Relaxed structures: Mg5Pt2

Films of Mg5Pt2 with (001) faces were cut to different thicknesses. Each has the bulk's composition, and bare surfaces. The in-plane lattice was held at the bulk's, and all atoms relaxed.

Mg5Pt2 (C2/c), relaxed in PBEsol:
{"group": "C2/c", "cell": {"a": 13.944, "b": 5.039, "c": 7.574, "beta": 99.15}, "sites": [["Mg", "4e", 0, 0.1706, 0.75], ["Mg", "8f", 0.0928, 0.327, 0.4311], ["Mg", "8f", 0.2159, 0.1329, 0.8248], ["Pt", "8f", 0.1041, 0.1832, 0.0859]]}

The (001) surface of Mg5Pt2 (C2/c), 3.7 Å film, relaxed in r2SCAN:
7
Lattice="4.9963 0.0002 0 -2.4979 7.0314 0 0 0 15.7089" pbc="T T F"
Mg 1.486 0.074 5.98
Mg -1.009 3.131 7.494
Pt 1.489 1.944 7.678
Mg 3.985 0.303 7.854
Pt -1.009 5.693 8.031
Mg 1.489 4.506 8.214
Mg 1.487 0.531 9.728

The (001) surface of Mg5Pt2 (C2/c), 3.7 Å film, relaxed in PBEsol:
7
Lattice="5.0418 -0.0005 0 -2.5216 6.9706 0 0 0 15.7089" pbc="T T F"
Mg 1.5 0.043 5.95
Mg -1.019 3.112 7.487
Pt 1.502 1.906 7.663
Mg 4.021 0.299 7.854
Pt -1.019 5.664 8.045
Mg 1.502 4.458 8.221
Mg 1.499 0.557 9.758

The (001) surface of Mg5Pt2 (C2/c), 7.5 Å film, relaxed in r2SCAN:
14
Lattice="4.9963 0.0002 0 -2.4979 7.0314 0 0 0 19.4467" pbc="T T F"
Mg 1.85 1.267 6.741
Mg -0.671 3.137 7.139
Pt -0.714 5.709 7.141
Mg 1.839 6.986 7.607
Mg 1.75 4.351 8.346
Pt 0.754 1.919 9.033
Mg -0.765 6.325 9.548
Mg 3.263 1.92 9.899
Pt 1.744 6.326 10.414
Mg 0.748 3.895 11.101
Mg 0.659 1.259 11.84
Pt 3.213 2.536 12.306
Mg 3.169 5.108 12.308
Mg 0.649 6.979 12.705

The (001) surface of Mg5Pt2 (C2/c), 7.5 Å film, relaxed in PBEsol:
14
Lattice="5.0418 -0.0005 0 -2.5216 6.9706 0 0 0 19.4467" pbc="T T F"
Mg 1.95 1.327 6.823
Pt -0.542 5.706 7.125
Mg -0.643 3.138 7.166
Mg 1.957 6.913 7.538
Mg 1.749 4.307 8.364
Pt 0.716 1.86 9.086
Mg -0.736 6.246 9.549
Mg 3.256 1.927 9.898
Pt 1.804 6.314 10.36
Mg 0.771 3.866 11.082
Mg 0.563 1.261 11.909
Pt 3.062 2.467 12.322
Mg 3.163 5.035 12.281
Mg 0.57 6.846 12.624

The (001) surface of Mg5Pt2 (C2/c), 11.2 Å film, relaxed in r2SCAN:
21
Lattice="4.9963 0.0002 0 -2.4979 7.0314 0 0 0 23.187" pbc="T T F"
Mg 1.686 1.191 6.687
Pt -0.929 5.623 7.059
Mg -0.818 3.057 7.26
Mg 1.666 7 7.676
Mg 1.678 4.327 8.247
Pt 0.769 1.907 9.043
Mg -0.91 6.231 9.44
Mg 3.263 1.905 10.175
Pt 1.558 6.24 10.399
Mg 0.651 3.823 10.967
Mg 0.721 0.91 11.593
Mg 3.149 5.029 12.219
Pt 4.053 2.611 12.786
Mg 0.765 6.947 13.009
Mg 1.585 2.622 13.747
Pt -1.73 6.944 14.144
Mg -0.825 4.524 14.941
Mg 4.159 1.85 15.507
Mg 1.675 5.795 15.923
Pt 1.56 3.23 16.127
Mg 1.68 0.631 16.502

The (001) surface of Mg5Pt2 (C2/c), 11.2 Å film, relaxed in PBEsol:
21
Lattice="5.0418 -0.0005 0 -2.5216 6.9706 0 0 0 23.187" pbc="T T F"
Mg 1.737 1.246 6.741
Pt -0.959 5.621 7.057
Mg -0.761 3.07 7.253
Mg 1.688 6.923 7.639
Mg 1.775 4.259 8.323
Pt 0.721 1.87 9.083
Mg -0.904 6.181 9.454
Mg 3.247 1.907 10.189
Pt 1.583 6.206 10.361
Mg 0.575 3.823 10.972
Mg 0.696 0.903 11.594
Mg 3.095 4.952 12.213
Pt 4.101 2.568 12.824
Mg 0.725 6.867 12.996
Mg 1.615 2.595 13.733
Pt -1.801 6.904 14.104
Mg -0.751 4.515 14.864
Mg 4.205 1.849 15.545
Mg 1.754 5.705 15.932
Pt 1.554 3.155 16.13
Mg 1.731 0.56 16.447
